Relaxed surfaces of CdMg3Te4 (P-43m)

Miller indices refer to the conventional cell with roughly a = 6.4 Å. A slab's termination, or an adsorbate's site, needn't be the most stable one. Unless it was free, the lattice is the bulk crystal's, which may come from another functional.

A (110) slab (3 Cd, 9 Mg and 12 Te atoms), relaxed in r2SCAN+rVV10 with the first 8 atoms held:
24
Lattice="6.3725 0 0 0 9.012 0 0 0 25.6751" pbc="T T F"
Mg 0 0 11.696
Te 4.758 2.223 11.696
Cd 0 4.506 11.696
Te 4.758 6.789 11.696
Te 1.614 0 13.919
Mg 3.186 2.253 13.949
Mg 3.186 6.759 13.949
Te 1.614 4.506 13.979
Te 4.609 2.277 6.877
Te 4.609 6.735 6.877
Cd 5.939 0 7.64
Mg 5.974 4.506 7.592
Mg 3.272 2.256 9.296
Mg 3.272 6.757 9.296
Te 1.645 4.506 9.398
Te 1.653 0 9.462
Te 4.793 2.265 16.219
Te 4.793 6.747 16.219
Mg 0.065 4.506 16.342
Cd 0.128 0 16.361
Mg 2.772 2.253 18.063
Mg 2.772 6.759 18.063
Te 1.433 4.506 18.743
Te 1.469 0 18.823

A (100) slab (2 Cd, 6 Mg and 8 Te atoms), relaxed in r2SCAN+rVV10:
16
Lattice="6.3725 0 0 0 6.3725 0 0 0 27.1249" pbc="T T F"
Te 4.879 1.791 8.609
Te 1.493 4.581 8.609
Mg 3.186 0 9.601
Cd 0 0 10.126
Mg 3.186 3.186 10.259
Te 1.709 1.488 11.957
Te 4.663 4.885 11.957
Mg 0 3.186 13.338
Mg 3.186 0 13.787
Te 4.885 1.709 15.168
Te 1.488 4.663 15.168
Mg 3.186 3.186 16.866
Cd 0 0 16.999
Mg 0 3.186 17.524
Te 1.791 1.493 18.516
Te 4.581 4.879 18.516

A (210) slab (4 Cd, 12 Mg and 16 Te atoms), relaxed in r2SCAN+rVV10 with the first 14 atoms held:
32
Lattice="6.3725 0 0 0 14.2492 0 0 0 27.2043" pbc="T T F"
Mg 3.186 5.7 11.465
Mg 0 12.824 11.465
Te 4.758 0.684 12.168
Te 1.614 7.828 12.206
Cd 0 2.85 12.89
Mg 3.186 9.974 12.89
Te 4.758 5.016 13.612
Te 1.614 12.121 13.574
Mg 3.186 0 14.315
Mg 0 7.125 14.315
Te 4.758 9.233 15.018
Te 1.614 2.128 15.056
Mg 3.186 4.275 15.74
Cd 0 11.399 15.74
Te 4.45 2.31 7.68
Cd 6.318 0.592 8.409
Mg 5.791 4.241 9.12
Te 4.457 6.555 9.128
Te 1.786 13.185 9.29
Mg 3.121 1.276 9.959
Cd 5.859 8.469 10.535
Te 1.582 3.518 10.653
Te 4.576 10.872 10.655
Te 1.4 6.236 16.52
Te 4.615 13.587 16.608
Mg 2.697 8.555 16.719
Mg 6.321 1.566 17.274
Te 4.829 3.752 17.912
Mg 3.193 1.69 17.963
Te 1.213 10.388 18.089
Mg 2.47 12.722 18.209
Te 1.318 0.566 19.471

A (310) slab (6 Cd, 18 Mg and 24 Te atoms), relaxed in r2SCAN+rVV10 with the first 24 atoms held:
48
Lattice="6.3725 0 0 0 20.1515 0 0 0 29.4936" pbc="T T F"
Mg 3.186 5.038 12.228
Te 4.758 10.103 12.241
Mg 3.186 15.114 12.228
Te 4.758 20.125 12.214
Cd 0 2.015 13.235
Mg 0 12.091 13.235
Te 1.614 17.142 13.208
Te 1.614 7.04 13.262
Mg 3.186 9.068 14.243
Te 4.758 14.079 14.23
Mg 3.186 19.144 14.243
Te 4.758 4.057 14.256
Te 1.614 11.097 15.224
Te 1.614 0.994 15.278
Mg 0 6.045 15.251
Cd 0 16.121 15.251
Te 4.758 8.034 16.245
Mg 3.186 3.023 16.258
Mg 3.186 13.098 16.258
Te 4.758 18.163 16.272
Te 1.614 5.051 17.239
Mg 0 0 17.266
Cd 0 10.076 17.266
Te 1.614 15.1 17.293
Te 4.419 2.147 7.976
Cd 6.296 0.372 8.477
Te 1.774 18.772 9.113
Mg 5.764 3.862 9.67
Te 4.415 6.147 9.966
Te 4.514 16.27 10.023
Mg 3.105 0.854 10.138
Cd 0.017 14.479 10.496
Te 1.568 2.99 11.091
Mg 6.329 18.064 11.162
Te 1.892 12.807 11.252
Cd 5.914 7.744 11.603
Mg 2.764 7.317 17.943
Te 5.039 2.277 18.233
Mg 3.161 17.263 18.366
Te 4.608 12.136 18.451
Mg 3.148 0.692 19.05
Mg 6.293 14.262 19.41
Te 1.174 8.829 19.532
Te 1.321 19.027 19.459
Mg 2.449 11.12 19.947
Mg 3.141 14.328 19.966
Te 4.809 16.343 20.377
Te 1.337 13.054 21.459

A (110) slab (5 Cd, 15 Mg and 20 Te atoms), relaxed in r2SCAN+rVV10 with the first 16 atoms held:
40
Lattice="6.3725 0 0 0 9.012 0 0 0 34.6871" pbc="T T F"
Te 1.614 0 13.919
Mg 3.186 2.253 13.949
Mg 3.186 6.759 13.949
Te 1.614 4.506 13.979
Cd 0 0 16.202
Te 4.758 2.283 16.202
Mg 0 4.506 16.202
Te 4.758 6.729 16.202
Te 1.614 4.506 18.425
Te 1.614 0 18.485
Mg 3.186 2.253 18.455
Mg 3.186 6.759 18.455
Mg 0 0 20.708
Te 4.758 2.223 20.708
Cd 0 4.506 20.708
Te 4.758 6.789 20.708
Te 4.573 2.274 6.799
Te 4.573 6.738 6.799
Mg 5.925 4.506 7.535
Cd 5.895 0 7.594
Mg 3.221 2.256 9.206
Mg 3.221 6.756 9.206
Te 1.599 4.506 9.344
Te 1.61 0 9.413
Te 4.706 2.228 11.602
Te 4.706 6.784 11.602
Mg 6.362 0 11.672
Cd 6.367 4.506 11.676
Te 1.559 0 23.029
Mg 3.18 2.252 22.99
Mg 3.18 6.76 22.99
Te 1.558 4.506 23.083
Te 4.748 2.265 25.288
Te 4.748 6.747 25.288
Mg 0.014 4.506 25.443
Cd 0.074 0 25.471
Mg 2.725 2.254 27.131
Mg 2.725 6.758 27.131
Te 1.393 4.506 27.833
Te 1.435 0 27.916
